Relaxed point defects in SnGe3O8 (Immm)

Each is one defect in a periodic cell, named by the atoms that it adds and removes. Nearby atoms may have rearranged, and its site needn't be the most stable one. Unless it was free, the lattice is the bulk crystal's, which may come from another functional.

N in place of one O atom (Ge24NO63Sn8, charge +1), loosely relaxed in r2SCAN:
96
Lattice="5.9144 6.3218 -6.4235 5.9144 6.3218 6.4235 5.9144 -6.3218 -6.4235" pbc="T T T"
Ge 10.36 0.002 -9.631
O 10.45 1.894 -9.639
O 13.212 1.892 -9.633
Ge 11.83 3.162 -9.623
O 8.872 0.003 -8.412
O 11.824 0 -8.437
O 8.876 3.152 -7.621
O 11.831 3.162 -7.644
Ge 7.404 -3.126 -6.425
O 7.491 -1.258 -6.424
O 10.25 -1.272 -6.425
Ge 8.877 0.01 -6.424
O 7.489 1.264 -6.424
O 10.262 1.263 -6.426
Ge 7.41 3.152 -6.424
Ge 10.337 3.155 -6.425
Ge 13.323 3.158 -6.425
O 7.49 5.032 -6.423
O 16.164 5.049 -6.425
O 10.262 5.05 -6.425
O 13.408 5.051 -6.424
Ge 8.89 6.307 -6.419
Sn 11.837 6.315 -6.425
O 5.907 -3.151 -5.197
O 5.912 3.153 -5.202
O 8.877 3.151 -5.229
O 11.831 3.161 -5.205
O 5.917 0.001 -4.41
O 8.872 0.003 -4.438
O 11.824 0.001 -4.412
O 5.919 6.311 -4.401
O 8.864 6.322 -4.431
O 11.831 6.317 -4.407
O 14.788 6.32 -4.432
O 4.529 -1.892 -3.211
O 7.299 -1.896 -3.22
Ge 4.458 0.003 -3.217
Ge 7.379 0.001 -3.212
Ge 10.36 0.001 -3.218
O 4.53 1.894 -3.207
O 7.298 1.893 -3.213
O 10.45 1.894 -3.208
O 13.211 1.894 -3.216
Ge 5.917 3.158 -3.213
Sn 8.873 3.156 -3.213
Ge 11.829 3.163 -3.228
O 4.533 4.427 -3.212
O 7.3 4.426 -3.21
O 10.443 4.43 -3.217
O 13.214 4.426 -3.208
Ge 7.376 6.318 -3.193
Ge 10.373 6.324 -3.207
Ge 13.294 6.323 -3.214
O 10.445 8.215 -3.218
O 13.212 8.215 -3.213
Sn 8.873 9.482 -3.201
Sn 14.786 9.478 -3.214
O 2.948 0 -1.994
O 5.916 -0.005 -2.019
O 8.872 -0.003 -1.995
O 8.875 6.322 -1.991
O 11.832 6.323 -2.016
O 2.968 3.165 -1.199
O 5.92 3.164 -1.225
O 8.871 3.16 -1.197
O 11.822 3.174 -1.227
O 8.873 9.48 -1.193
O 11.828 9.476 -1.224
Ge 8.87 0.001 -0.002
N 1.581 1.292 -0.002
O 4.363 1.267 -0.001
O 7.49 1.264 -0.002
O 10.251 1.263 -0.003
Ge 4.441 3.154 -0.001
Ge 7.41 3.158 -0.001
Ge 10.326 3.155 -0.002
O 7.491 5.053 0
O 10.258 5.052 0
Sn 5.916 6.313 -0.001
Ge 8.872 6.315 0
Sn 11.826 6.328 -0.001
O 7.489 7.584 -0.002
O 10.251 7.584 -0.002
Ge 10.338 9.476 -0.002
Sn 11.817 12.619 -0.002
O 2.967 3.165 1.196
O 5.92 3.164 1.222
O 8.872 3.159 1.195
O 8.873 9.479 1.191
O 8.875 6.325 1.989
Ge 5.917 3.158 3.209
O 4.534 4.427 3.209
O 7.3 4.427 3.205
Ge 7.376 6.319 3.193
Sn 8.872 9.482 3.198
O 5.919 6.31 4.398

N in place of one O atom (Ge24NO63Sn8, atomic moments summing to 0.7 μB), loosely relaxed in r2SCAN:
96
Lattice="5.9144 6.3218 -6.4235 5.9144 6.3218 6.4235 5.9144 -6.3218 -6.4235" pbc="T T T"
O 11.812 -0.001 -10.83
Ge 10.359 -0.001 -9.64
O 10.445 1.896 -9.635
O 13.217 1.897 -9.638
O 8.872 -0.001 -8.414
O 11.819 0 -8.436
O 8.872 -3.155 -7.621
O 8.872 3.152 -7.621
O 11.833 3.153 -7.649
O 7.481 5.05 -6.451
O 10.263 5.05 -6.452
Ge 7.406 -3.162 -6.429
O 7.49 -1.268 -6.419
O 10.254 -1.268 -6.42
Sn 5.917 -0.001 -6.421
Ge 8.872 -0.001 -6.422
O 7.491 1.266 -6.418
O 10.253 1.266 -6.419
Ge 7.406 3.16 -6.429
Ge 10.338 3.16 -6.429
Ge 13.322 3.159 -6.424
O 13.404 5.054 -6.43
O 16.169 5.054 -6.431
O 5.915 -3.165 -5.204
O 5.915 3.163 -5.204
O 8.872 3.178 -5.229
O 11.828 3.163 -5.204
O 14.786 3.163 -5.23
N 8.872 6.321 -4.468
O 5.917 -0.001 -4.409
O 8.872 -0.001 -4.433
O 11.826 -0.001 -4.409
O 11.846 6.321 -4.407
O 14.787 6.321 -4.436
Ge 5.915 -3.162 -3.216
Sn 8.871 -3.147 -3.208
O 4.532 -1.896 -3.214
O 7.295 -1.893 -3.216
Ge 4.455 0 -3.22
Ge 7.378 -0.001 -3.213
Ge 10.366 -0.001 -3.213
O 4.532 1.895 -3.215
O 7.296 1.892 -3.217
O 10.448 1.892 -3.215
O 13.212 1.894 -3.216
Sn 8.872 3.146 -3.208
Ge 5.915 3.16 -3.216
Ge 11.83 3.16 -3.216
O 4.531 4.425 -3.211
O 7.303 4.423 -3.214
O 10.441 4.423 -3.214
O 13.213 4.425 -3.211
Ge 7.36 6.321 -3.197
Ge 10.384 6.321 -3.198
Ge 13.299 6.321 -3.216
O 10.441 8.22 -3.214
O 13.213 8.217 -3.212
O 2.957 0 -2.008
O 5.916 0 -2.02
O 8.872 -0.001 -1.994
O 8.872 6.321 -1.964
O 11.84 6.322 -2.012
O 5.918 3.167 -1.225
O 8.872 3.163 -1.195
O 11.826 3.167 -1.225
O 8.872 9.478 -1.195
O 11.826 9.474 -1.225
Ge 2.957 -0.001 -0.046
Sn 5.917 -0.001 -0.001
Ge 8.872 -0.001 -0.004
O 1.566 1.27 -0.027
O 4.349 1.27 -0.027
O 7.49 1.266 -0.006
O 10.254 1.265 -0.007
Ge 4.424 3.16 -0.006
Ge 7.407 3.161 -0.001
Ge 10.336 3.161 -0.001
O 7.485 5.054 0.008
O 10.259 5.054 0.007
Sn 5.913 6.321 0.002
Ge 8.872 6.32 -0.005
O 7.486 7.588 0.009
O 10.258 7.588 0.008
Ge 10.336 9.481 -0.001
O 2.957 3.144 1.194
O 5.913 3.157 1.219
O 8.872 3.158 1.194
O 8.872 6.32 1.989
Ge 5.916 3.159 3.208
Sn 8.871 3.16 3.21
O 4.534 4.428 3.209
O 7.297 4.426 3.209
Ge 7.374 6.321 3.204
Sn 8.871 9.482 3.21
O 5.913 6.322 4.404
Sn 5.913 6.321 6.423

N in place of one O atom (Ge63NO167Sn21, charge -1), loosely relaxed in r2SCAN:
252
Lattice="-5.9144 0 -12.8471 0 12.6437 6.4235 14.7861 -3.1609 -3.2118" pbc="T T T"
O 1.579 -1.267 -12.854
O 1.577 1.266 -12.852
O 4.34 -1.265 -12.847
O 7.483 -1.259 -12.842
Sn 0 -0.002 -12.848
Ge 2.956 0.001 -12.844
Sn 5.913 -0.001 -12.844
Ge 8.869 0.013 -12.841
O 4.341 1.266 -12.845
O 7.481 1.272 -12.843
Ge -2.957 -0.001 -12.705
O 0.005 3.169 -11.625
O 2.958 3.162 -11.649
O 5.912 3.163 -11.624
O 8.869 3.163 -11.649
O 2.959 0 -10.854
O 8.864 6.309 -10.86
N -2.956 -0.001 -10.834
O 0.021 -0.001 -10.836
O 5.911 0.003 -10.827
O 8.862 0.015 -10.843
O 5.912 6.319 -10.832
Ge -4.419 0.001 -9.674
Ge -1.495 0 -9.671
O 7.297 -1.894 -9.634
O 10.438 -1.887 -9.611
Ge 1.454 -0.001 -9.634
Ge 4.446 0 -9.632
Ge 7.375 0.002 -9.63
Ge 10.363 0.003 -9.632
O -4.562 1.921 -9.602
O -1.355 1.92 -9.602
O 1.386 1.901 -9.63
O 4.53 1.897 -9.632
O 7.294 1.899 -9.63
O 10.443 1.9 -9.633
Sn -2.958 3.135 -9.636
Ge 0.001 3.174 -9.627
Sn 2.955 3.159 -9.631
Ge 5.912 3.162 -9.632
Sn 8.869 3.164 -9.634
O -4.523 4.433 -9.633
O -1.393 4.434 -9.633
O 1.388 4.433 -9.631
O 4.528 4.426 -9.632
O 7.293 4.426 -9.633
Ge -4.448 6.319 -9.633
Ge -1.465 6.319 -9.633
Ge 1.466 6.325 -9.633
Ge 4.451 6.323 -9.635
Ge 7.379 6.325 -9.635
O 4.531 8.218 -9.639
O 7.294 8.217 -9.644
O -2.959 0.001 -8.358
O -0.009 0.001 -8.45
O 2.955 0 -8.411
O 5.911 0.002 -8.435
O 8.866 0.008 -8.407
O -2.957 6.331 -8.411
O 0.003 6.326 -8.437
O 2.96 6.325 -8.413
O 5.912 6.322 -8.439
O 8.866 6.315 -8.416
O -2.958 3.167 -7.613
O 0.007 3.177 -7.632
O 2.958 3.166 -7.615
O 5.912 3.161 -7.641
O 8.868 3.16 -7.617
O -2.956 9.464 -7.62
O 0.01 9.47 -7.648
O 2.961 9.48 -7.621
O 5.912 9.483 -7.646
O 8.851 9.483 -7.628
O -4.357 11.368 -6.465
O -1.557 11.367 -6.465
O 4.34 -1.267 -6.427
O 7.487 -1.264 -6.422
O 10.254 -1.262 -6.423
Ge -2.957 0.002 -6.439
Sn 0 0.001 -6.434
Ge 2.954 0 -6.418
Sn 5.911 -0.001 -6.416
Ge 8.87 0.002 -6.424
Sn 11.827 0.005 -6.424
O -1.567 1.273 -6.399
O 1.573 1.268 -6.426
O 4.34 1.267 -6.426
O 7.484 1.265 -6.419
O 10.252 1.269 -6.419
Ge -1.493 3.162 -6.42
Ge 1.493 3.163 -6.417
Ge 4.42 3.161 -6.419
Ge 7.406 3.159 -6.421
Ge 10.336 3.167 -6.422
O -1.573 5.06 -6.421
O 1.577 5.061 -6.42
O 4.343 5.058 -6.421
O 7.484 5.052 -6.421
O 10.264 5.052 -6.422
Ge -2.958 6.326 -6.422
Sn 0.001 6.325 -6.421
Ge 2.959 6.322 -6.42
Sn 5.915 6.324 -6.421
Ge 8.87 6.312 -6.419
O -4.343 7.589 -6.419
O -1.572 7.588 -6.419
O 1.578 7.587 -6.422
O 4.341 7.587 -6.422
O 7.484 7.583 -6.419
O 10.226 7.564 -6.391
Ge -4.423 9.491 -6.427
Ge -1.489 9.49 -6.426
Ge 1.496 9.483 -6.423
Ge 4.425 9.483 -6.425
Ge 7.417 9.484 -6.427
O -2.959 3.171 -5.224
O 0.001 3.171 -5.196
O 2.958 3.164 -5.223
O 5.913 3.161 -5.201
O 8.87 3.161 -5.226
O 11.828 3.154 -5.2
O -2.957 9.486 -5.232
O 0.007 9.475 -5.204
O 2.962 9.481 -5.227
O 5.916 9.484 -5.203
O 8.88 9.484 -5.242
O 0.01 0 -4.411
O 2.959 0 -4.44
O 5.907 0 -4.404
O 8.869 0.001 -4.433
O 11.825 0.004 -4.407
O -2.958 6.315 -4.432
O 0.002 6.321 -4.405
O 2.96 6.322 -4.43
O 5.913 6.321 -4.404
O 8.865 6.31 -4.422
O 11.829 6.317 -4.403
O 10.445 -1.893 -3.214
O 13.208 -1.893 -3.219
Ge -1.459 0.001 -3.222
Ge 1.473 0 -3.199
Ge 4.439 -0.001 -3.192
Ge 7.374 0.001 -3.213
Ge 10.363 0.002 -3.211
Ge 13.291 0.001 -3.211
O -1.387 1.899 -3.214
O 1.379 1.9 -3.214
O 4.536 1.899 -3.214
O 7.3 1.897 -3.214
O 10.443 1.898 -3.209
O 13.21 1.898 -3.209
Ge -0.002 3.163 -3.209
Sn 2.958 3.156 -3.206
Ge 5.914 3.162 -3.207
Sn 8.871 3.163 -3.21
Ge 11.829 3.163 -3.212
O -1.385 4.431 -3.21
O 1.386 4.427 -3.211
O 4.53 4.426 -3.212
O 7.297 4.426 -3.21
O 10.445 4.426 -3.208
Ge -1.465 6.327 -3.211
Ge 1.465 6.317 -3.209
Ge 4.451 6.319 -3.209
Ge 7.379 6.322 -3.208
Ge 10.365 6.325 -3.21
O -1.392 8.212 -3.211
O 1.39 8.21 -3.209
O 4.532 8.217 -3.211
O 7.299 8.218 -3.212
O 10.438 8.214 -3.188
Sn -2.957 9.51 -3.215
Ge 0.003 9.47 -3.205
Sn 2.958 9.483 -3.209
Ge 5.917 9.482 -3.213
Sn 8.873 9.486 -3.229
O -1.353 10.724 -3.178
O 1.389 10.742 -3.206
O 4.532 10.747 -3.211
O -0.009 0.001 -2.023
O 2.956 0 -1.998
O 5.923 0 -2.018
O 8.871 0 -1.993
O 11.825 0.002 -2.015
O 0.001 6.322 -2.014
O 2.96 6.321 -1.988
O 5.915 6.323 -2.013
O 8.869 6.317 -1.985
O 11.828 6.315 -2.014
O -0.008 3.174 -1.223
O 2.958 3.178 -1.195
O 5.922 3.172 -1.222
O 8.873 3.163 -1.194
O 11.826 3.162 -1.219
O 0.008 9.467 -1.21
O 2.96 9.477 -1.193
O 5.915 9.482 -1.221
O 8.869 9.484 -1.202
O 11.829 9.483 -1.227
Sn 0 0.001 -0.006
O 1.558 1.276 -0.039
O 4.358 1.275 -0.039
Ge 1.49 3.152 -0.001
Ge 4.423 3.152 0
Ge 7.407 3.159 0.003
Ge 10.334 3.162 0.003
Ge 13.321 3.164 0.002
O 1.573 5.055 0.003
O 4.343 5.055 0.003
O 7.491 5.057 0.004
O 10.256 5.057 0.004
O 13.399 5.056 0.001
Sn 0.001 6.321 0.003
Ge 2.959 6.318 0.005
Sn 5.916 6.319 0.005
Ge 8.872 6.323 0
Sn 11.829 6.324 -0.002
O -1.573 7.586 0.004
O 1.577 7.583 0.004
O 4.344 7.585 0.001
O 7.488 7.587 0.001
O 10.255 7.588 0.001
O 13.402 7.585 -0.002
Ge -1.491 9.484 0.002
Ge 1.495 9.481 0.005
Ge 4.422 9.481 0.002
Ge 7.41 9.483 -0.005
Ge 10.336 9.485 -0.009
O -1.568 11.373 0.023
O 1.573 11.376 -0.004
O -0.006 3.17 1.22
O 2.957 3.159 1.193
O 0.002 9.475 1.226
O 2.96 9.481 1.198
O 5.918 9.482 1.218
O 8.873 9.484 1.191
O 11.828 9.484 1.213
O -0.002 6.322 2.019
O 2.958 6.327 1.992
O 5.918 6.323 2.019
O 8.873 6.323 1.992
O 1.385 8.214 3.212
O 4.533 8.215 3.208
O 7.303 8.218 3.208
Ge 0.001 9.481 3.213
Sn 2.958 9.484 3.216
Ge 5.916 9.481 3.213
Sn 8.874 9.486 3.208
Ge 11.831 9.484 3.208
O 1.382 10.743 3.209
O 4.536 10.743 3.208
O 7.3 10.747 3.208

Sb in place of one Sn atom (Ge24O64SbSn7, charge +1), loosely relaxed in r2SCAN:
96
Lattice="5.9144 6.3218 -6.4235 5.9144 6.3218 6.4235 5.9144 -6.3218 -6.4235" pbc="T T T"
Ge 10.354 -0.001 -9.635
O 10.451 1.889 -9.645
O 13.213 1.889 -9.646
Ge 11.832 3.162 -9.63
O 8.871 -0.001 -8.421
O 8.863 3.176 -7.617
O 11.832 3.159 -7.645
Ge 7.403 -3.138 -6.426
O 7.494 -1.262 -6.424
O 10.258 -1.267 -6.426
Sn 5.917 -0.001 -6.426
Ge 8.877 -0.001 -6.426
O 7.494 1.26 -6.424
O 10.258 1.264 -6.426
Ge 7.404 3.137 -6.426
Ge 10.336 3.161 -6.426
Ge 13.328 3.161 -6.426
O 7.439 5.082 -6.425
O 10.254 5.054 -6.427
O 13.411 5.055 -6.426
O 16.224 5.08 -6.426
O 5.918 -3.161 -5.205
O 5.917 3.158 -5.207
O 8.864 3.178 -5.234
O 11.831 3.159 -5.207
O 5.918 6.32 -4.464
O 5.917 -0.002 -4.409
O 8.873 0 -4.43
O 8.87 6.321 -4.447
O 11.832 6.32 -4.414
O 14.794 6.321 -4.447
Sn 2.96 -3.162 -3.214
O 4.533 -1.898 -3.211
O 7.302 -1.897 -3.212
Ge 4.457 -0.002 -3.212
Ge 7.378 -0.001 -3.213
Ge 10.355 -0.002 -3.215
O 4.532 1.894 -3.211
O 7.302 1.895 -3.212
O 10.452 1.889 -3.205
O 13.213 1.889 -3.206
Sn 2.96 3.16 -3.214
Ge 5.917 3.158 -3.205
Sn 8.876 3.16 -3.215
Ge 11.833 3.162 -3.224
O 4.536 4.431 -3.221
O 7.298 4.43 -3.222
O 10.448 4.424 -3.216
O 13.217 4.425 -3.217
Ge 7.395 6.32 -3.21
Ge 10.373 6.32 -3.217
Ge 13.292 6.32 -3.217
O 10.447 8.216 -3.218
O 13.217 8.217 -3.218
O 2.954 -0.001 -1.982
O 5.918 0 -2.016
O 8.88 -0.001 -1.982
O 5.917 6.321 -2.043
O 8.878 6.32 -1.998
O 11.832 6.321 -2.019
O 2.949 3.142 -1.193
O 8.885 3.142 -1.194
O 5.918 3.159 -1.223
O 11.833 3.162 -1.221
O 8.886 9.498 -1.194
O 11.832 9.478 -1.222
Ge 2.975 -0.002 -0.001
Sn 5.917 -0.002 -0.003
Ge 8.864 -0.003 -0.004
O 1.526 1.237 -0.001
O 10.31 1.24 -0.002
O 4.339 1.266 -0.003
O 7.498 1.264 -0.002
Ge 4.422 3.159 -0.002
Ge 7.413 3.159 -0.002
Ge 10.346 3.183 -0.003
O 7.491 5.055 -0.002
O 10.255 5.059 -0.003
Sn 5.917 6.321 -0.002
Ge 8.872 6.32 -0.001
O 7.491 7.586 -0.002
O 10.255 7.581 -0.003
Ge 10.345 9.458 -0.002
O 2.948 3.142 1.189
O 8.886 3.143 1.189
O 5.917 3.16 1.217
O 8.886 9.499 1.19
O 5.918 6.321 2.038
O 8.877 6.32 1.993
Sn 2.961 3.16 3.211
Ge 5.918 3.158 3.202
O 4.537 4.43 3.217
O 7.299 4.43 3.217
Ge 7.395 6.32 3.207
O 5.918 6.32 4.461
Sb 5.914 6.319 6.421

Rh in place of one Sn atom (Ge24O64RhSn7, charge -1), loosely relaxed in r2SCAN:
96
Lattice="5.9144 6.3218 -6.4235 5.9144 6.3218 6.4235 5.9144 -6.3218 -6.4235" pbc="T T T"
Ge 10.381 -0.001 -9.67
O 10.449 1.901 -9.632
O 13.215 1.901 -9.633
O 8.88 -0.001 -8.419
O 8.874 3.164 -7.622
O 11.832 3.165 -7.647
Ge 7.402 -3.196 -6.426
O 7.492 -1.273 -6.425
O 10.26 -1.269 -6.427
Sn 5.918 -0.002 -6.426
Ge 8.87 -0.001 -6.426
O 7.492 1.27 -6.425
O 10.26 1.266 -6.427
Ge 7.402 3.193 -6.426
Ge 10.337 3.167 -6.426
Ge 13.326 3.167 -6.426
O 7.477 5.064 -6.425
O 10.254 5.058 -6.426
O 13.409 5.059 -6.425
O 16.186 5.062 -6.427
O 5.917 -3.144 -5.201
O 5.917 3.142 -5.202
O 8.875 3.164 -5.23
O 11.831 3.165 -5.204
O 5.918 -0.002 -4.409
O 8.88 -0.001 -4.433
O 5.918 6.32 -4.422
O 8.877 6.321 -4.431
O 11.831 6.32 -4.408
O 14.787 6.321 -4.43
Sn 2.96 -3.162 -3.214
Ge 5.918 -3.162 -3.225
O 4.534 -1.895 -3.213
O 7.301 -1.895 -3.214
Ge 4.449 -0.001 -3.216
Ge 7.386 -0.001 -3.217
Ge 10.382 -0.002 -3.182
O 4.534 1.892 -3.214
O 7.302 1.892 -3.215
O 10.449 1.9 -3.218
O 13.216 1.9 -3.22
Sn 2.96 3.16 -3.214
Ge 5.918 3.159 -3.224
Sn 8.875 3.16 -3.214
Ge 11.833 3.16 -3.205
O 4.534 4.419 -3.208
O 7.301 4.419 -3.21
O 10.448 4.427 -3.214
O 13.216 4.427 -3.214
Ge 7.368 6.321 -3.245
Ge 10.364 6.32 -3.211
Ge 13.3 6.32 -3.211
O 10.448 8.214 -3.214
O 13.216 8.214 -3.215
Ge 11.833 9.481 -3.203
O 2.962 -0.001 -1.998
O 5.918 0 -2.021
O 8.873 -0.001 -1.998
O 5.917 6.321 -2.025
O 8.869 6.321 -1.996
O 11.832 6.321 -2.019
O 2.961 3.154 -1.198
O 5.918 3.155 -1.224
O 8.873 3.155 -1.198
O 11.832 3.177 -1.227
O 8.874 9.485 -1.198
O 11.833 9.463 -1.227
Ge 2.925 -0.001 -0.001
Sn 5.917 -0.001 -0.002
Ge 8.91 -0.001 -0.003
O 1.562 1.255 -0.001
O 4.34 1.262 -0.002
O 7.495 1.261 -0.001
O 10.272 1.256 -0.003
Ge 10.347 3.126 -0.004
Ge 4.423 3.153 -0.002
Ge 7.411 3.153 -0.002
O 10.257 5.049 -0.003
O 7.489 5.053 -0.002
Sn 5.917 6.321 -0.002
Ge 8.879 6.321 -0.002
O 7.489 7.588 -0.001
O 10.258 7.592 -0.003
Ge 10.347 9.514 -0.002
O 2.96 3.155 1.194
O 5.917 3.155 1.219
O 8.875 3.156 1.193
O 8.875 9.487 1.194
O 5.918 6.321 2.021
O 8.87 6.32 1.991
Sn 2.96 3.16 3.21
O 4.535 4.418 3.205
O 7.301 4.419 3.204
Ge 7.369 6.32 3.241
O 5.918 6.32 4.417
Rh 5.915 6.319 6.422

Rh in place of one Sn atom (Ge24O64RhSn7, charge +1, atomic moments summing to 1.9 μB), loosely relaxed in r2SCAN:
96
Lattice="5.9144 6.3218 -6.4235 5.9144 6.3218 6.4235 5.9144 -6.3218 -6.4235" pbc="T T T"
O 10.453 1.889 -9.654
O 13.211 1.889 -9.656
Ge 10.35 -0.001 -9.645
O 8.873 -0.001 -8.423
O 8.861 3.184 -7.616
O 11.832 3.16 -7.647
O 14.803 3.184 -7.616
Ge 7.395 -3.148 -6.426
O 7.495 -1.263 -6.425
O 10.26 -1.268 -6.426
Sn 5.918 -0.001 -6.426
Ge 8.875 -0.002 -6.426
O 7.495 1.26 -6.425
O 10.26 1.265 -6.426
Ge 7.395 3.145 -6.426
Ge 10.336 3.166 -6.426
Ge 13.328 3.166 -6.425
O 7.43 5.093 -6.426
O 10.252 5.056 -6.426
O 13.413 5.057 -6.425
O 16.234 5.091 -6.426
O 5.917 -3.15 -5.204
O 5.918 3.147 -5.204
O 8.861 3.185 -5.236
O 11.832 3.16 -5.205
O 14.803 3.185 -5.235
O 5.918 6.321 -4.493
O 5.918 -0.002 -4.409
O 8.873 -0.001 -4.428
O 8.868 6.321 -4.448
O 11.832 6.32 -4.412
O 14.796 6.321 -4.448
Sn 2.96 -3.162 -3.214
Ge 5.918 -3.157 -3.211
O 4.532 -1.897 -3.209
O 7.304 -1.897 -3.209
Ge 4.458 -0.002 -3.213
Ge 7.377 -0.001 -3.214
Ge 10.35 -0.001 -3.206
O 4.531 1.894 -3.209
O 7.304 1.894 -3.21
O 10.453 1.889 -3.196
O 13.211 1.889 -3.198
Sn 2.96 3.16 -3.214
Ge 5.917 3.154 -3.211
Sn 8.874 3.16 -3.214
Ge 11.832 3.165 -3.218
O 4.539 4.431 -3.231
O 7.296 4.431 -3.232
O 10.446 4.425 -3.218
O 13.218 4.425 -3.219
Ge 7.399 6.321 -3.221
Ge 10.372 6.321 -3.215
Ge 13.292 6.321 -3.215
O 10.446 8.216 -3.219
O 13.218 8.216 -3.22
O 5.917 6.321 -2.057
O 2.954 -0.001 -1.981
O 5.918 -0.001 -2.016
O 8.881 -0.002 -1.98
O 8.877 6.321 -2
O 11.832 6.321 -2.019
O 2.946 3.134 -1.193
O 8.888 3.135 -1.193
O 5.918 3.159 -1.223
O 11.832 3.172 -1.224
O 11.832 9.469 -1.224
Ge 2.96 -0.002 -0.002
Sn 5.917 -0.001 -0.002
Ge 8.877 -0.002 -0.002
O 1.515 1.227 -0.002
O 10.32 1.228 -0.002
O 4.337 1.263 -0.003
O 7.498 1.263 -0.002
Ge 4.421 3.154 -0.002
Ge 7.413 3.154 -0.002
Ge 10.355 3.174 -0.003
O 7.489 5.054 -0.002
O 10.255 5.059 -0.003
Sn 5.917 6.321 -0.002
Ge 8.875 6.32 -0.002
O 7.49 7.587 -0.001
O 10.255 7.582 -0.003
Ge 10.355 9.467 -0.002
O 2.946 3.135 1.188
O 8.889 3.135 1.188
O 5.917 3.159 1.219
O 8.877 6.32 1.995
O 5.917 6.321 2.053
Sn 2.96 3.16 3.21
Ge 5.917 3.154 3.206
O 4.539 4.431 3.228
O 7.296 4.431 3.226
Ge 7.399 6.321 3.216
O 5.918 6.321 4.489
Rh 5.915 6.32 6.421

Rh in place of one Sn atom (Ge24O64RhSn7, atomic moments summing to 1 μB), loosely relaxed in r2SCAN:
96
Lattice="5.9144 6.3218 -6.4235 5.9144 6.3218 6.4235 5.9144 -6.3218 -6.4235" pbc="T T T"
Ge 10.362 -0.002 -9.661
O 10.452 1.893 -9.649
O 13.213 1.893 -9.65
O 8.877 -0.001 -8.422
O 8.87 3.172 -7.619
O 11.832 3.161 -7.648
O 14.794 3.171 -7.619
Ge 7.4 -3.174 -6.426
O 7.494 -1.268 -6.426
O 10.262 -1.267 -6.427
Sn 5.918 -0.001 -6.426
Ge 8.873 -0.002 -6.426
O 7.494 1.266 -6.425
O 10.262 1.265 -6.426
Ge 7.4 3.172 -6.426
Ge 10.337 3.167 -6.426
Ge 13.326 3.167 -6.426
O 7.456 5.075 -6.425
O 10.252 5.058 -6.426
O 13.411 5.058 -6.425
O 16.207 5.074 -6.426
O 5.917 -3.146 -5.203
O 5.917 3.143 -5.203
O 8.87 3.172 -5.232
O 11.832 3.161 -5.203
O 14.794 3.172 -5.232
O 5.918 6.32 -4.477
O 5.917 -0.002 -4.409
O 8.877 -0.001 -4.431
O 8.877 6.32 -4.438
O 11.832 6.32 -4.409
O 14.787 6.32 -4.438
Sn 2.96 -3.162 -3.214
Ge 5.918 -3.159 -3.22
O 4.533 -1.897 -3.211
O 7.302 -1.896 -3.212
Ge 4.454 -0.002 -3.215
Ge 7.381 -0.001 -3.216
Ge 10.362 -0.002 -3.19
O 4.533 1.894 -3.211
O 7.302 1.894 -3.212
O 10.452 1.893 -3.201
O 13.213 1.893 -3.203
Sn 2.96 3.16 -3.214
Ge 5.918 3.156 -3.219
Sn 8.875 3.16 -3.214
Ge 11.833 3.163 -3.209
O 4.537 4.426 -3.225
O 7.298 4.426 -3.226
O 10.447 4.425 -3.216
O 13.217 4.425 -3.217
Ge 7.388 6.32 -3.237
Ge 10.368 6.32 -3.213
Ge 13.295 6.32 -3.213
O 10.447 8.215 -3.216
O 13.217 8.216 -3.217
Ge 11.832 9.477 -3.208
O 5.918 6.321 -2.05
O 2.962 -0.001 -1.99
O 5.918 -0.001 -2.019
O 8.872 -0.001 -1.99
O 8.872 6.321 -1.998
O 11.832 6.321 -2.019
O 2.955 3.147 -1.196
O 8.879 3.148 -1.196
O 5.918 3.158 -1.225
O 11.833 3.176 -1.225
O 11.832 9.465 -1.225
Ge 2.939 -0.001 -0.002
Sn 5.917 -0.001 -0.002
Ge 8.896 -0.002 -0.002
O 1.542 1.245 -0.002
O 10.293 1.245 -0.003
O 4.338 1.262 -0.002
O 7.497 1.261 -0.002
Ge 10.35 3.148 -0.003
Ge 4.423 3.153 -0.002
Ge 7.412 3.153 -0.002
O 7.488 5.055 -0.002
O 10.256 5.054 -0.003
Sn 5.917 6.321 -0.002
Ge 8.877 6.321 -0.002
O 7.488 7.587 -0.001
O 10.256 7.588 -0.003
Ge 10.35 9.494 -0.003
O 2.955 3.148 1.191
O 8.88 3.148 1.191
O 5.917 3.158 1.22
O 5.917 6.32 2.046
O 8.873 6.32 1.993
Sn 2.96 3.16 3.21
O 4.537 4.426 3.222
O 7.298 4.426 3.22
Ge 7.388 6.32 3.232
O 5.918 6.321 4.472
Rh 5.915 6.32 6.421
